Relaxed structures: Fm-3m NdTe(100) on F-43m SiC(110)

2 cells of NdTe(100) on 3 of SiC(110), with [011] along [001]; the film is strained by +2.9% and −2.9% in the plane and +0.2% along its normal. The learned potential PET-MAD placed the film on the substrate, for up to three pairs of terminations. DFT then relaxed up to 6 Å on each side of the interface, with the rest of the substrate held and the rest of the film rigid, and the same atoms of each slab alone.

The interface (36 C, 8 Nd, 36 Si and 8 Te atoms), relaxed in r2SCAN+rVV10:
88
Lattice="0 4.3503 0 -9.2285 0 0 0 0 43.2" pbc="T T F"
C -6.155 1.129 6.65
C -3.079 1.129 6.65
C -0.002 1.129 6.65
Si -7.694 1.952 6.887
Si -4.618 1.952 6.887
Si -1.542 1.952 6.887
Si -6.154 0.003 8.119
Si -3.077 0.003 8.119
Si -0.001 0.003 8.119
C -7.692 3.291 8.157
C -4.616 3.291 8.157
C -1.54 3.291 8.157
C -6.154 1.085 9.701
C -3.078 1.085 9.701
C -0.002 1.085 9.701
Si -7.692 2.173 9.727
Si -4.616 2.173 9.727
Si -1.539 2.173 9.727
Si -6.153 0.003 11.242
Si -3.077 0.003 11.242
Si -0.001 0.003 11.242
C -7.692 3.267 11.246
C -4.616 3.267 11.246
C -1.54 3.267 11.246
C -6.152 1.088 12.78
C -3.076 1.088 12.78
C 0 1.088 12.78
Si -7.69 2.175 12.78
Si -4.614 2.175 12.78
Si -1.538 2.175 12.78
Si -6.152 0 14.319
Si -3.076 0 14.319
Si 0 0 14.319
C -7.69 3.263 14.319
C -4.614 3.263 14.319
C -1.538 3.263 14.319
C -6.152 1.088 15.857
C -3.076 1.088 15.857
C 0 1.088 15.857
Si -7.69 2.175 15.857
Si -4.614 2.175 15.857
Si -1.538 2.175 15.857
Si -6.152 0 17.395
Si -3.076 0 17.395
Si 0 0 17.395
C -7.69 3.263 17.395
C -4.614 3.263 17.395
C -1.538 3.263 17.395
C -6.151 1.088 18.93
C -3.076 1.087 18.948
C -0.001 1.088 18.93
Si -7.691 2.177 18.943
Si -4.615 2.176 18.937
Si -1.537 2.176 18.937
Si -9.226 0.001 20.466
Si -6.155 0.001 20.466
C -7.69 3.269 20.485
C -4.615 3.253 20.478
C -1.537 3.253 20.478
Si -3.076 4.333 20.481
C -9.211 1.114 21.988
C -6.17 1.114 21.988
Si -4.629 2.163 22.034
Si -1.523 2.163 22.034
C -3.076 1.075 22.069
Si -7.69 2.22 22.071
Si -3.076 4.141 23.444
C -4.642 3.247 23.535
C -1.51 3.247 23.534
Si -9.214 4.342 23.483
Si -6.166 4.344 23.483
C -7.69 3.263 23.653
Nd -5.595 2.591 25.712
Nd -0.562 2.591 25.713
Te -3.078 0.514 26.358
Te -7.693 0.429 26.729
Nd -3.082 0.456 29.612
Te -5.374 2.631 29.625
Te -0.789 2.631 29.624
Nd -7.696 0.463 29.741
Te -7.696 0.448 32.764
Te -3.081 0.448 32.764
Nd -5.389 2.622 32.927
Nd -0.775 2.622 32.927
Nd -7.695 0.451 35.853
Nd -3.081 0.451 35.853
Te -5.388 2.626 36.295
Te -0.774 2.626 36.295

The strained slab of Fm-3m NdTe(100) alone (8 Nd and 8 Te atoms), relaxed in r2SCAN+rVV10:
16
Lattice="0 4.3503 0 -9.2285 0 0 0 0 24" pbc="T T F"
Te -7.703 0.412 7.044
Te -3.089 0.412 7.044
Nd -5.396 2.588 7.587
Nd -0.781 2.588 7.587
Nd -7.703 0.411 10.306
Nd -3.088 0.411 10.306
Te -5.396 2.586 10.594
Te -0.781 2.586 10.594
Te -7.701 0.413 13.547
Te -3.087 0.413 13.547
Nd -5.395 2.587 13.71
Nd -0.781 2.587 13.71
Nd -7.701 0.416 16.636
Nd -3.087 0.416 16.636
Te -5.394 2.59 17.078
Te -0.78 2.59 17.078
